Relaxed structures from a DFT study of S on W's site in free-standing monolayer WSSe (Janus 2H)

They can include metastable forms and reference structures, such as a clean host or a free molecule. Learned potentials proposed many of the starting structures, and made any amorphous part.

A slab (S37Se36W35, charge +2), relaxed in r2SCAN+rVV10:
108
Lattice="19.4011 0 0 -9.7005 16.8018 0 0 0 19" pbc="T T F"
Se 9.705 1.874 7.835
Se 12.938 1.868 7.841
Se -1.61 4.714 7.837
Se 4.865 4.669 7.846
Se 8.096 4.672 7.833
Se 11.324 4.669 7.839
Se 14.555 4.657 7.848
Se -3.241 7.471 7.84
Se 0.003 7.477 7.836
Se 3.24 7.468 7.826
Se 6.48 7.467 7.829
Se 9.709 7.473 7.84
Se 12.933 7.469 7.836
Se -4.854 10.264 7.847
Se -1.624 10.268 7.826
Se 1.606 10.262 7.819
Se 4.842 10.253 7.823
Se 8.097 10.275 7.842
Se 6.426 13.037 7.821
Se -3.23 13.069 7.847
Se -0.014 13.065 7.824
Se 3.203 13.053 7.818
Se 4.765 15.845 7.813
Se 7.935 15.794 7.814
Se -1.617 15.874 7.836
Se 1.593 15.869 7.831
Se 16.203 1.843 7.886
Se -0.031 1.936 7.948
Se 3.239 1.867 7.888
Se 6.476 1.875 7.85
Se 1.637 4.682 7.858
Se 11.31 10.281 7.863
Se -6.431 13.05 7.86
Se 9.691 13.118 7.929
Se -4.837 15.874 7.871
Se -8.064 15.795 7.961
W 9.694 0.007 9.537
W 12.902 0 9.539
W 8.098 2.811 9.54
W 11.321 2.799 9.539
W 14.554 2.788 9.549
W -3.234 5.608 9.545
W 0.012 5.623 9.55
W 3.253 5.623 9.546
W 6.484 5.608 9.536
W 9.707 5.604 9.537
W 12.939 5.606 9.541
W -1.62 8.411 9.534
W 1.624 8.407 9.528
W 4.854 8.395 9.526
W 8.085 8.404 9.537
W 11.325 8.399 9.545
W 14.546 8.397 9.542
W -3.227 11.194 9.54
W -0.006 11.198 9.525
W 3.216 11.189 9.522
W 6.454 11.172 9.532
W -1.61 14.004 9.538
W 1.596 13.993 9.526
W 4.807 13.981 9.521
W 6.379 16.702 9.522
W 3.307 0.001 9.616
W 6.491 0.006 9.554
W 4.877 2.817 9.564
W -1.632 2.925 9.599
W 1.66 2.874 9.606
W -6.458 11.193 9.562
W 9.69 11.206 9.571
W -7.987 13.929 9.627
W -4.828 14 9.565
W 7.953 13.959 9.59
S 0.705 0.416 9.698
S 7.99 15.789 11.016
S 16.191 1.825 11.053
S 3.289 1.902 11.141
S 6.498 1.88 11.084
S 9.707 1.873 11.072
S 12.93 1.867 11.078
S 1.648 4.737 11.105
S 4.876 4.692 11.081
S 8.098 4.677 11.072
S 11.322 4.669 11.068
S 14.547 4.663 11.076
S -1.618 4.76 11.116
S -3.236 7.478 11.07
S 0.006 7.497 11.069
S 3.243 7.488 11.069
S 6.472 7.471 11.066
S 9.703 7.467 11.069
S 12.937 7.465 11.079
S -4.837 10.252 11.079
S -1.611 10.268 11.07
S 1.61 10.267 11.06
S 4.829 10.253 11.058
S 8.072 10.255 11.082
S 11.315 10.256 11.089
S -6.384 13.016 11.136
S 3.202 13.048 11.058
S 6.372 13.001 11.085
S -3.205 13.057 11.079
S -0.003 13.059 11.064
S 9.68 13.091 11.095
S 4.778 15.829 11.078
S -4.782 15.866 11.115
S -1.599 15.867 11.078
S 1.594 15.857 11.065
S -0.035 2.048 11.175
S -7.95 15.757 11.187

A slab (S37Se36W35, charge +2), relaxed in r2SCAN+rVV10:
108
Lattice="19.4011 0 0 -9.7005 16.8018 0 0 0 19" pbc="T T F"
Se 9.7 1.864 7.837
Se -0.001 2.024 7.83
Se -1.631 4.733 7.825
Se 1.63 4.729 7.826
Se 4.849 4.653 7.846
Se 8.083 4.655 7.842
Se 11.319 4.656 7.842
Se 14.553 4.654 7.846
Se -3.243 7.481 7.831
Se 0 7.498 7.823
Se 3.244 7.481 7.831
Se 6.473 7.455 7.835
Se 9.701 7.451 7.836
Se 12.929 7.455 7.835
Se -4.853 10.259 7.835
Se -1.619 10.277 7.824
Se 1.619 10.277 7.824
Se 4.854 10.259 7.834
Se -3.229 13.059 7.843
Se 0 13.071 7.828
Se 3.23 13.059 7.842
Se 4.815 15.839 7.847
Se -1.613 15.87 7.844
Se 1.613 15.87 7.843
Se 3.184 1.846 7.917
Se 16.215 1.847 7.912
Se 6.452 1.865 7.859
Se 12.948 1.865 7.857
Se 8.088 10.251 7.851
Se 11.314 10.251 7.852
Se -6.463 13.043 7.867
Se 6.465 13.043 7.866
Se 9.701 13.058 7.889
Se -4.816 15.84 7.85
Se 8.006 15.864 7.949
Se -8.006 15.865 7.95
W 9.701 0.003 9.542
W 8.088 2.79 9.545
W 11.314 2.79 9.544
W 0 5.646 9.527
W 3.251 5.625 9.541
W 6.465 5.594 9.541
W 9.701 5.589 9.539
W 12.937 5.594 9.541
W 16.151 5.625 9.541
W -1.619 8.42 9.527
W 1.619 8.42 9.527
W 4.859 8.399 9.535
W 8.086 8.379 9.542
W 11.315 8.379 9.542
W 14.543 8.399 9.536
W -3.232 11.19 9.536
W 0 11.205 9.527
W 3.233 11.19 9.535
W -1.607 13.996 9.539
W 1.607 13.996 9.538
W 4.839 2.801 9.566
W 14.563 2.801 9.563
W -1.577 2.927 9.563
W 1.578 2.928 9.572
W 6.46 11.172 9.553
W 9.701 11.167 9.567
W 12.942 11.172 9.553
W 8.046 13.929 9.611
W 11.356 13.928 9.611
W -4.837 13.978 9.559
W 4.837 13.978 9.558
W -6.353 16.749 9.617
W 6.352 16.749 9.613
W -3.225 16.795 9.556
W 3.226 16.795 9.554
S 9.7 15.984 9.677
S 0.002 2.001 11.044
S 3.196 1.865 11.083
S 6.472 1.87 11.085
S 9.701 1.861 11.08
S 12.931 1.87 11.084
S 16.208 1.864 11.077
S 4.855 4.674 11.084
S 8.085 4.66 11.071
S 11.317 4.66 11.071
S 14.547 4.672 11.083
S -1.623 4.765 11.089
S 1.625 4.769 11.09
S 9.701 7.446 11.075
S -3.235 7.491 11.066
S 0.001 7.504 11.063
S 3.236 7.491 11.065
S 6.468 7.456 11.072
S 12.934 7.456 11.073
S -4.839 10.248 11.077
S 4.839 10.249 11.076
S 8.078 10.23 11.085
S 11.324 10.23 11.086
S -1.612 10.273 11.065
S 1.613 10.273 11.065
S -6.427 13.006 11.112
S -3.21 13.046 11.076
S 3.211 13.046 11.075
S 6.428 13.007 11.11
S 9.701 13.001 11.142
S 0.001 13.06 11.071
S -4.766 15.819 11.129
S 4.766 15.819 11.126
S -1.601 15.862 11.076
S 1.603 15.862 11.075
S -7.918 15.807 11.177
S 7.917 15.809 11.176

A slab (S37Se36W35, charge +2, net moment 2 μB), relaxed in r2SCAN+rVV10:
108
Lattice="19.4011 0 0 -9.7005 16.8018 0 0 0 19" pbc="T T F"
Se 9.702 1.876 7.834
Se 12.935 1.88 7.846
Se 8.092 4.671 7.838
Se 11.323 4.673 7.846
Se 0 7.471 7.85
Se 3.237 7.464 7.835
Se 6.477 7.462 7.834
Se 9.71 7.467 7.846
Se 4.845 10.25 7.822
Se -1.622 10.263 7.837
Se 1.609 10.26 7.823
Se 8.097 10.26 7.846
Se 6.427 13.027 7.802
Se -3.229 13.064 7.85
Se -0.01 13.063 7.823
Se 3.211 13.054 7.817
Se 7.951 15.79 7.847
Se -1.616 15.871 7.835
Se 1.6 15.87 7.822
Se 4.796 15.853 7.801
Se 3.23 1.863 7.898
Se 6.471 1.873 7.851
Se 16.181 1.87 7.9
Se -1.618 4.707 7.868
Se 1.625 4.677 7.868
Se 4.858 4.665 7.851
Se 14.552 4.668 7.865
Se -3.24 7.47 7.854
Se 12.935 7.466 7.851
Se -4.85 10.259 7.854
Se 11.32 10.266 7.865
Se -6.432 13.045 7.868
Se 9.711 13.075 7.9
Se -4.836 15.868 7.868
Se -0.053 1.923 7.966
Se -8.06 15.792 7.966
W 9.699 0.005 9.531
W 12.908 0 9.53
W 8.094 2.807 9.541
W 11.314 2.802 9.542
W 6.478 5.604 9.541
W 9.704 5.601 9.543
W -1.618 8.409 9.548
W 1.624 8.407 9.537
W 4.855 8.395 9.531
W 8.085 8.396 9.542
W -3.226 11.194 9.548
W 0 11.2 9.529
W 3.225 11.189 9.52
W 6.455 11.177 9.53
W 7.992 13.93 9.549
W -1.607 14.002 9.537
W 1.603 13.998 9.52
W 4.826 13.986 9.517
W 6.36 16.756 9.549
W 6.49 0.004 9.554
W 4.875 2.813 9.568
W 14.544 2.798 9.567
W -1.648 2.903 9.624
W 1.648 2.874 9.618
W -3.24 5.618 9.568
W 0.011 5.622 9.568
W 3.249 5.616 9.554
W 12.933 5.605 9.555
W 11.322 8.396 9.555
W 14.548 8.398 9.555
W -6.454 11.185 9.568
W 9.697 11.194 9.567
W -8.009 13.921 9.624
W -4.825 13.999 9.568
W -6.386 16.79 9.618
S 0.738 0.424 9.745
S 8.076 15.863 10.868
S 3.211 13.054 11.048
S 16.157 1.844 11.095
S 3.289 1.897 11.144
S 6.497 1.875 11.086
S 9.703 1.867 11.071
S 12.914 1.859 11.079
S 1.648 4.734 11.12
S 4.874 4.687 11.086
S 8.093 4.671 11.075
S 11.313 4.666 11.078
S 14.539 4.671 11.095
S -1.623 4.754 11.131
S -3.235 7.486 11.09
S 0.009 7.498 11.082
S 3.244 7.486 11.074
S 6.469 7.468 11.071
S 9.698 7.463 11.078
S 12.933 7.466 11.09
S -4.834 10.255 11.09
S -1.606 10.273 11.076
S 1.617 10.272 11.062
S 4.837 10.257 11.061
S 8.068 10.252 11.079
S 11.316 10.253 11.095
S -6.394 13.018 11.131
S 6.4 13.025 11.078
S -3.201 13.059 11.082
S 0.005 13.064 11.062
S 9.677 13.068 11.095
S 4.78 15.83 11.078
S -4.775 15.86 11.12
S -1.594 15.866 11.074
S 1.602 15.86 11.061
S -0.029 2.039 11.198
S -7.947 15.756 11.199

A slab (S37Se36W35), relaxed in r2SCAN+rVV10:
108
Lattice="19.4011 0 0 -9.7005 16.8018 0 0 0 19" pbc="T T F"
Se 9.701 1.87 7.846
Se 0 1.958 7.84
Se -1.625 4.704 7.842
Se 1.625 4.704 7.842
Se 8.084 4.664 7.847
Se 11.317 4.664 7.847
Se -3.238 7.478 7.834
Se 0 7.486 7.829
Se 3.238 7.478 7.834
Se 6.471 7.463 7.846
Se 9.701 7.463 7.849
Se 12.931 7.463 7.846
Se -4.849 10.262 7.844
Se -1.616 10.271 7.832
Se 1.616 10.271 7.832
Se 4.85 10.262 7.844
Se -3.224 13.06 7.845
Se 0 13.067 7.835
Se 3.225 13.06 7.845
Se -1.607 15.868 7.84
Se 1.607 15.868 7.841
Se 3.212 1.862 7.896
Se 6.462 1.867 7.857
Se 12.939 1.867 7.857
Se 16.19 1.862 7.896
Se 4.85 4.662 7.851
Se 14.551 4.662 7.851
Se 8.089 10.266 7.863
Se 11.313 10.266 7.862
Se -6.45 13.046 7.864
Se 6.45 13.046 7.864
Se 9.701 13.08 7.908
Se -8.001 15.869 7.947
Se -4.815 15.851 7.865
Se 4.815 15.851 7.865
Se 8.001 15.869 7.946
W 8.085 2.799 9.547
W 11.316 2.799 9.547
W -3.244 5.631 9.543
W 0 5.641 9.534
W 3.244 5.631 9.543
W 6.469 5.598 9.545
W 9.701 5.596 9.546
W 12.933 5.598 9.545
W -4.849 8.4 9.541
W -1.617 8.413 9.532
W 1.617 8.413 9.533
W 4.849 8.4 9.541
W 8.083 8.393 9.55
W 11.318 8.393 9.55
W -3.224 11.193 9.54
W 0 11.202 9.532
W 3.225 11.193 9.54
W -1.607 13.998 9.54
W 1.607 13.998 9.54
W 0 16.8 9.542
W 4.847 2.803 9.561
W 14.554 2.803 9.561
W -1.589 2.862 9.558
W 1.59 2.861 9.558
W -6.454 11.181 9.559
W 6.454 11.181 9.559
W 9.701 11.182 9.575
W -7.999 13.952 9.611
W -4.825 13.974 9.561
W 4.825 13.974 9.561
W 8 13.953 9.612
W -6.375 16.791 9.608
W -3.202 16.794 9.553
W 3.202 16.794 9.553
W 6.375 16.791 9.609
S 9.7 15.923 9.668
S 0 1.936 11.01
S 3.22 1.886 11.088
S 6.476 1.866 11.081
S 9.701 1.866 11.075
S 12.925 1.866 11.081
S 16.181 1.886 11.088
S -1.623 4.733 11.076
S 1.624 4.733 11.076
S 4.852 4.678 11.079
S 8.085 4.665 11.076
S 11.316 4.665 11.076
S 14.55 4.678 11.079
S -3.231 7.487 11.073
S 0 7.495 11.069
S 3.231 7.487 11.073
S 6.464 7.462 11.075
S 9.701 7.457 11.078
S 12.938 7.462 11.075
S 8.077 10.246 11.091
S 11.324 10.246 11.091
S -4.832 10.252 11.078
S -1.609 10.268 11.068
S 1.609 10.269 11.069
S 4.833 10.252 11.078
S -6.406 13.012 11.119
S -3.204 13.049 11.08
S 3.204 13.049 11.08
S 6.406 13.012 11.119
S 9.701 13.035 11.127
S 0 13.061 11.07
S -4.767 15.837 11.106
S 4.767 15.837 11.106
S -1.595 15.86 11.079
S 1.595 15.86 11.079
S -7.901 15.817 11.17
S 7.901 15.817 11.171

A slab (S37Se36W35, net moment 2 μB), relaxed in r2SCAN+rVV10:
108
Lattice="19.4011 0 0 -9.7005 16.8018 0 0 0 19" pbc="T T F"
Se 9.701 1.864 7.849
Se 0 1.974 7.842
Se -1.622 4.705 7.845
Se 1.622 4.705 7.845
Se 8.082 4.657 7.848
Se 11.32 4.657 7.848
Se -3.238 7.477 7.836
Se 0 7.488 7.832
Se 3.238 7.478 7.836
Se 6.469 7.458 7.843
Se 9.701 7.456 7.844
Se 12.932 7.458 7.843
Se -4.85 10.262 7.84
Se -1.616 10.274 7.833
Se 1.617 10.275 7.833
Se 4.851 10.263 7.841
Se -3.228 13.062 7.846
Se 0 13.071 7.837
Se 3.229 13.062 7.847
Se -4.826 15.849 7.848
Se 4.826 15.849 7.85
Se -1.613 15.869 7.849
Se 1.614 15.869 7.849
Se 3.195 1.86 7.904
Se 6.455 1.863 7.859
Se 12.946 1.863 7.86
Se 16.206 1.86 7.905
Se 4.847 4.657 7.851
Se 14.555 4.656 7.852
Se 8.087 10.26 7.854
Se 11.315 10.259 7.853
Se -6.457 13.049 7.863
Se 6.458 13.049 7.864
Se 9.701 13.071 7.884
Se -8.019 15.862 7.898
Se 8.019 15.862 7.899
W 8.084 2.793 9.549
W 11.318 2.793 9.549
W -3.243 5.628 9.546
W 0 5.642 9.539
W 3.244 5.628 9.545
W 6.466 5.595 9.544
W 9.701 5.591 9.544
W 12.935 5.595 9.545
W -1.618 8.416 9.534
W 1.618 8.416 9.534
W 4.853 8.401 9.539
W 8.085 8.388 9.544
W 11.317 8.388 9.544
W 14.549 8.401 9.539
W -3.229 11.195 9.539
W 0 11.205 9.534
W 3.229 11.195 9.54
W -1.61 13.998 9.543
W 1.61 13.998 9.543
W 0 16.799 9.548
W 4.845 2.801 9.563
W 14.556 2.801 9.564
W -1.587 2.882 9.573
W 1.587 2.882 9.574
W 6.459 11.179 9.553
W 9.701 11.18 9.562
W 12.943 11.179 9.553
W -8.035 13.951 9.592
W -4.834 13.983 9.557
W 4.834 13.983 9.559
W 8.035 13.952 9.593
W -6.371 16.768 9.598
W -3.222 16.79 9.556
W 3.223 16.79 9.558
W 6.371 16.768 9.599
S 9.7 15.999 9.674
S 3.207 1.875 11.08
S 6.47 1.863 11.084
S 9.7 1.862 11.079
S 12.931 1.864 11.085
S 16.195 1.876 11.081
S 0.001 1.998 11.09
S -1.622 4.743 11.086
S 1.623 4.743 11.086
S 4.851 4.674 11.081
S 8.084 4.662 11.074
S 11.317 4.662 11.075
S 14.55 4.674 11.082
S -3.234 7.489 11.072
S 0 7.501 11.07
S 3.234 7.489 11.071
S 6.466 7.46 11.072
S 9.701 7.454 11.074
S 12.936 7.461 11.073
S 8.08 10.243 11.083
S 11.322 10.243 11.083
S -4.838 10.255 11.076
S -1.612 10.273 11.068
S 1.612 10.272 11.069
S 4.839 10.255 11.076
S -6.428 13.021 11.102
S 6.429 13.021 11.103
S 9.701 13.026 11.119
S -3.213 13.051 11.078
S 0 13.063 11.073
S 3.214 13.051 11.079
S -4.785 15.83 11.122
S 4.786 15.83 11.124
S -1.603 15.86 11.08
S 1.603 15.86 11.08
S -7.95 15.817 11.167
S 7.951 15.818 11.168

A slab (S37Se36W35, charge +1, net moment 1 μB), relaxed in r2SCAN+rVV10:
108
Lattice="19.4011 0 0 -9.7005 16.8018 0 0 0 19" pbc="T T F"
Se 9.701 1.866 7.844
Se 0 1.995 7.834
Se -1.628 4.719 7.836
Se 1.628 4.719 7.836
Se 4.849 4.658 7.849
Se 8.083 4.658 7.845
Se 11.318 4.658 7.846
Se 14.552 4.657 7.849
Se -3.241 7.48 7.834
Se 0 7.493 7.827
Se 3.241 7.48 7.834
Se 6.471 7.457 7.842
Se 9.701 7.455 7.843
Se 12.93 7.457 7.842
Se -4.851 10.26 7.84
Se -1.617 10.274 7.83
Se 1.618 10.275 7.83
Se 4.852 10.261 7.84
Se -3.227 13.06 7.846
Se 0 13.07 7.834
Se 3.228 13.06 7.846
Se -1.61 15.869 7.845
Se 1.61 15.869 7.845
Se 3.2 1.853 7.907
Se 6.458 1.865 7.858
Se 12.944 1.865 7.859
Se 16.201 1.853 7.909
Se 8.088 10.256 7.857
Se 11.313 10.256 7.857
Se -6.458 13.044 7.867
Se 6.458 13.045 7.868
Se 9.701 13.065 7.896
Se -4.815 15.845 7.857
Se 4.815 15.845 7.858
Se -8.005 15.864 7.946
Se 8.005 15.865 7.947
W 9.701 0 9.545
W 8.086 2.794 9.548
W 11.316 2.794 9.548
W -3.248 5.629 9.544
W 0 5.646 9.532
W 3.248 5.629 9.543
W 6.467 5.594 9.544
W 9.701 5.591 9.544
W 12.935 5.594 9.545
W -1.618 8.416 9.531
W 1.618 8.416 9.531
W 4.854 8.399 9.539
W 8.085 8.384 9.546
W 11.317 8.384 9.546
W 14.547 8.4 9.539
W -3.229 11.192 9.539
W 0 11.204 9.532
W 3.23 11.192 9.54
W -1.608 13.997 9.541
W 1.608 13.997 9.542
W 4.844 2.803 9.564
W 14.557 2.803 9.565
W -1.581 2.895 9.565
W 1.582 2.895 9.564
W 6.458 11.175 9.557
W 9.701 11.172 9.57
W 12.943 11.175 9.556
W -8.03 13.936 9.61
W 8.031 13.937 9.611
W -4.832 13.977 9.561
W 4.833 13.978 9.562
W -6.364 16.766 9.612
W -3.214 16.794 9.556
W 3.214 16.794 9.557
W 6.364 16.766 9.614
S 9.701 15.968 9.671
S 0 1.972 11.032
S 3.209 1.873 11.083
S 6.473 1.867 11.084
S 9.7 1.864 11.08
S 12.928 1.868 11.085
S 16.192 1.873 11.084
S 4.853 4.676 11.083
S 8.085 4.661 11.075
S 11.316 4.662 11.075
S 14.549 4.676 11.083
S -1.624 4.751 11.083
S 1.624 4.75 11.083
S -3.234 7.489 11.07
S 0 7.501 11.067
S 3.234 7.489 11.07
S 6.466 7.458 11.074
S 9.701 7.451 11.077
S 12.936 7.458 11.074
S 8.078 10.236 11.088
S 11.324 10.236 11.088
S -4.837 10.251 11.078
S -1.611 10.271 11.068
S 1.611 10.271 11.068
S 4.837 10.25 11.079
S -6.42 13.01 11.114
S -3.209 13.048 11.079
S 3.209 13.047 11.08
S 6.421 13.009 11.115
S 9.701 13.014 11.136
S 0 13.061 11.073
S -4.769 15.828 11.119
S 4.768 15.828 11.121
S -1.599 15.861 11.079
S 1.598 15.861 11.08
S -7.919 15.81 11.172
S 7.919 15.81 11.173

A slab (S37Se36W35, charge +1, net moment 3 μB), relaxed in r2SCAN+rVV10:
108
Lattice="19.4011 0 0 -9.7005 16.8018 0 0 0 19" pbc="T T F"
Se 9.7 1.864 7.848
Se -1.621 4.704 7.819
Se 1.621 4.704 7.819
Se 4.857 4.661 7.847
Se 8.085 4.659 7.844
Se 11.316 4.659 7.844
Se 14.544 4.661 7.847
Se -3.24 7.474 7.829
Se 0 7.485 7.829
Se 3.24 7.475 7.829
Se 6.472 7.461 7.835
Se 9.701 7.458 7.837
Se 12.929 7.461 7.835
Se -4.85 10.263 7.836
Se -1.617 10.274 7.829
Se 1.617 10.274 7.828
Se 4.85 10.263 7.835
Se 8.086 10.262 7.845
Se 11.315 10.262 7.846
Se -3.229 13.065 7.847
Se 0 13.072 7.838
Se 3.229 13.065 7.846
Se 0 1.935 7.929
Se 3.226 1.863 7.895
Se 6.466 1.863 7.859
Se 12.934 1.863 7.858
Se 16.175 1.863 7.894
Se -6.457 13.052 7.861
Se 6.458 13.052 7.86
Se 9.701 13.074 7.88
Se -8.008 15.866 7.9
Se -4.825 15.853 7.856
Se -1.613 15.87 7.852
Se 1.613 15.87 7.851
Se 4.825 15.853 7.855
Se 8.01 15.867 7.897
W 11.314 2.797 9.55
W -3.239 5.618 9.537
W 0 5.624 9.534
W 3.24 5.619 9.537
W 6.471 5.601 9.541
W 9.701 5.596 9.54
W 12.931 5.601 9.541
W -1.621 8.412 9.528
W 1.621 8.412 9.528
W 4.854 8.399 9.533
W 8.085 8.391 9.538
W 11.316 8.391 9.538
W 14.547 8.398 9.533
W -3.23 11.194 9.537
W 0 11.202 9.532
W 3.23 11.194 9.536
W 6.46 11.18 9.548
W 12.942 11.179 9.549
W -1.61 13.997 9.545
W 1.61 13.997 9.544
W 9.7 -0.001 9.551
W 4.858 2.806 9.562
W 8.087 2.797 9.55
W 14.543 2.805 9.562
W -1.642 2.905 9.57
W 1.641 2.905 9.571
W 9.7 11.179 9.556
W -8.037 13.949 9.592
W -4.837 13.984 9.559
W 4.837 13.984 9.558
W 8.038 13.951 9.591
W -6.373 16.784 9.6
W -3.221 16.794 9.561
W 3.221 16.795 9.56
W 6.376 16.783 9.598
S 9.701 15.979 9.729
S 0 1.935 10.987
S 3.231 1.886 11.091
S 6.478 1.869 11.089
S 9.701 1.865 11.082
S 12.923 1.869 11.088
S 16.17 1.885 11.09
S -1.619 4.741 11.095
S 1.619 4.741 11.095
S 4.856 4.684 11.077
S 8.086 4.668 11.074
S 11.315 4.668 11.073
S 14.546 4.683 11.076
S -3.236 7.482 11.065
S 0 7.492 11.059
S 3.236 7.482 11.064
S 6.468 7.465 11.069
S 9.7 7.459 11.07
S 12.933 7.465 11.069
S 8.08 10.244 11.078
S 11.321 10.244 11.078
S -4.84 10.252 11.072
S -1.613 10.267 11.065
S 1.613 10.267 11.065
S 4.84 10.252 11.071
S -6.431 13.018 11.103
S -3.215 13.049 11.079
S 3.216 13.049 11.078
S 6.432 13.018 11.102
S 9.7 13.018 11.119
S 0 13.059 11.074
S -4.791 15.834 11.122
S 4.791 15.834 11.12
S -1.603 15.86 11.084
S 1.604 15.86 11.083
S -7.952 15.815 11.178
S 7.951 15.814 11.181

A slab (S37Se36W35, charge +1, net moment 1 μB), relaxed in HSE06:
108
Lattice="19.3317 0 0 -9.6658 16.7417 0 0 0 19" pbc="T T F"
Se 0.001 2.007 7.815
Se -1.623 4.704 7.836
Se 1.624 4.705 7.836
Se -3.23 7.456 7.839
Se 0 7.47 7.83
Se 3.231 7.456 7.84
Se -1.612 10.241 7.838
Se 1.612 10.241 7.839
Se 0 13.025 7.846
Se 3.192 1.841 7.917
Se 16.141 1.84 7.919
Se 6.435 1.857 7.87
Se 9.666 1.859 7.856
Se 12.897 1.857 7.871
Se 4.833 4.641 7.857
Se 8.055 4.641 7.855
Se 11.277 4.641 7.855
Se 14.499 4.64 7.856
Se 6.448 7.431 7.851
Se 9.666 7.429 7.854
Se 12.883 7.431 7.85
Se -4.836 10.227 7.851
Se 4.836 10.227 7.851
Se 8.059 10.222 7.87
Se 11.272 10.222 7.87
Se -6.439 13.003 7.884
Se -3.219 13.015 7.859
Se 3.218 13.015 7.86
Se 6.439 13.003 7.885
Se 9.666 13.021 7.915
Se -4.802 15.787 7.874
Se -1.605 15.812 7.857
Se 1.605 15.812 7.858
Se 4.801 15.787 7.875
Se -7.995 15.817 7.986
Se 7.993 15.817 7.986
W -3.236 5.61 9.544
W 0 5.628 9.528
W 3.236 5.61 9.544
W 6.444 5.574 9.548
W 9.666 5.572 9.548
W 12.888 5.574 9.548
W -1.612 8.387 9.532
W 1.612 8.387 9.533
W 4.836 8.37 9.543
W 14.495 8.37 9.543
W -3.218 11.152 9.545
W 0 11.165 9.537
W 3.218 11.152 9.546
W -1.603 13.947 9.549
W 1.603 13.947 9.55
W 9.666 0 9.553
W 4.828 2.794 9.569
W 8.057 2.785 9.554
W 11.275 2.785 9.554
W 14.505 2.794 9.569
W -1.578 2.889 9.559
W 1.58 2.889 9.558
W 8.056 8.354 9.553
W 11.276 8.355 9.552
W 6.435 11.136 9.566
W 9.666 11.132 9.582
W 12.897 11.136 9.565
W -8.004 13.883 9.629
W -4.816 13.928 9.573
W 4.816 13.928 9.574
W 8.004 13.884 9.629
W -6.341 16.704 9.627
W -3.203 16.733 9.566
W 3.202 16.733 9.566
W 6.341 16.702 9.628
S 9.667 15.909 9.711
S 0 1.948 10.999
S 3.196 1.872 11.084
S 6.45 1.863 11.088
S 9.666 1.858 11.082
S 12.882 1.863 11.088
S 16.137 1.871 11.084
S 8.056 4.646 11.076
S 11.276 4.646 11.076
S -1.615 4.734 11.077
S 1.615 4.734 11.077
S 4.834 4.662 11.082
S 14.498 4.662 11.082
S 6.441 7.431 11.075
S 9.666 7.424 11.079
S 12.891 7.431 11.074
S -3.221 7.462 11.068
S 0 7.474 11.064
S 3.221 7.462 11.069
S -4.818 10.212 11.081
S -1.605 10.232 11.068
S 1.604 10.232 11.068
S 4.818 10.212 11.082
S 8.048 10.197 11.093
S 11.284 10.197 11.093
S -6.394 12.96 11.124
S -3.197 12.999 11.084
S 0 13.013 11.076
S 3.196 12.999 11.085
S 6.394 12.959 11.125
S -4.749 15.771 11.13
S -1.592 15.804 11.084
S 1.591 15.804 11.085
S 4.747 15.771 11.13
S 9.666 12.96 11.15
S -7.89 15.75 11.184
S 7.89 15.749 11.185

A slab (S37Se36W35), relaxed in HSE06:
108
Lattice="19.3317 0 0 -9.6658 16.7417 0 0 0 19" pbc="T T F"
Se 0 1.964 7.827
Se -1.62 4.688 7.846
Se 1.621 4.688 7.846
Se -3.227 7.451 7.842
Se 0 7.46 7.835
Se 3.227 7.451 7.842
Se -1.611 10.234 7.84
Se 1.611 10.234 7.84
Se 0 13.02 7.845
Se 3.203 1.851 7.904
Se 6.439 1.859 7.868
Se 9.666 1.862 7.856
Se 12.893 1.859 7.867
Se 16.129 1.851 7.904
Se 4.834 4.644 7.86
Se 8.055 4.646 7.856
Se 11.276 4.646 7.856
Se 14.498 4.644 7.859
Se 6.448 7.435 7.855
Se 9.666 7.436 7.859
Se 12.884 7.435 7.855
Se -4.833 10.225 7.854
Se 4.833 10.225 7.854
Se 8.06 10.23 7.874
Se 11.271 10.23 7.874
Se -6.429 13.001 7.877
Se -3.215 13.014 7.856
Se 3.214 13.013 7.856
Se 6.429 13.001 7.877
Se 9.666 13.034 7.923
Se -4.8 15.793 7.879
Se -1.602 15.81 7.851
Se 1.601 15.81 7.851
Se 4.8 15.793 7.879
Se -7.987 15.819 7.98
Se 7.986 15.818 7.979
W -3.232 5.61 9.546
W 0 5.619 9.534
W 3.232 5.61 9.546
W 12.886 5.577 9.55
W -4.832 8.369 9.545
W -1.611 8.382 9.536
W 1.611 8.382 9.536
W 4.832 8.369 9.545
W -3.213 11.152 9.545
W 0 11.16 9.537
W 3.213 11.152 9.545
W -1.601 13.947 9.546
W 1.601 13.947 9.546
W 0 16.738 9.548
W 4.83 2.792 9.566
W 8.056 2.789 9.553
W 11.276 2.789 9.553
W 14.502 2.792 9.566
W -1.587 2.851 9.554
W 1.589 2.851 9.554
W 6.446 5.577 9.55
W 9.666 5.575 9.551
W 8.054 8.362 9.555
W 11.278 8.362 9.555
W -6.431 11.141 9.565
W 6.431 11.14 9.565
W 9.666 11.141 9.583
W -7.973 13.899 9.623
W -4.809 13.924 9.57
W 4.808 13.923 9.569
W 7.974 13.899 9.623
W -6.353 16.731 9.619
W -3.19 16.732 9.56
W 3.19 16.732 9.56
W 6.353 16.73 9.619
S 9.666 15.867 9.69
S 0 1.913 10.979
S 3.207 1.883 11.091
S 6.453 1.859 11.083
S 9.666 1.858 11.077
S 12.879 1.859 11.083
S 16.125 1.882 11.09
S 8.056 4.648 11.078
S 11.276 4.648 11.078
S -1.616 4.713 11.072
S 1.616 4.713 11.072
S 4.833 4.662 11.079
S 14.499 4.662 11.079
S 6.44 7.434 11.076
S 9.666 7.43 11.08
S 12.892 7.434 11.076
S -3.219 7.458 11.072
S 0 7.465 11.067
S 3.219 7.458 11.073
S -4.815 10.214 11.08
S -1.603 10.229 11.069
S 1.603 10.229 11.069
S 4.814 10.213 11.08
S 8.047 10.207 11.094
S 11.284 10.207 11.094
S -6.381 12.962 11.125
S -3.192 13 11.083
S 0 13.012 11.072
S 3.192 13 11.083
S 6.381 12.962 11.125
S 9.666 12.983 11.135
S -4.748 15.779 11.112
S -1.588 15.801 11.082
S 1.588 15.801 11.082
S 4.748 15.779 11.111
S -7.874 15.758 11.172
S 7.873 15.757 11.173
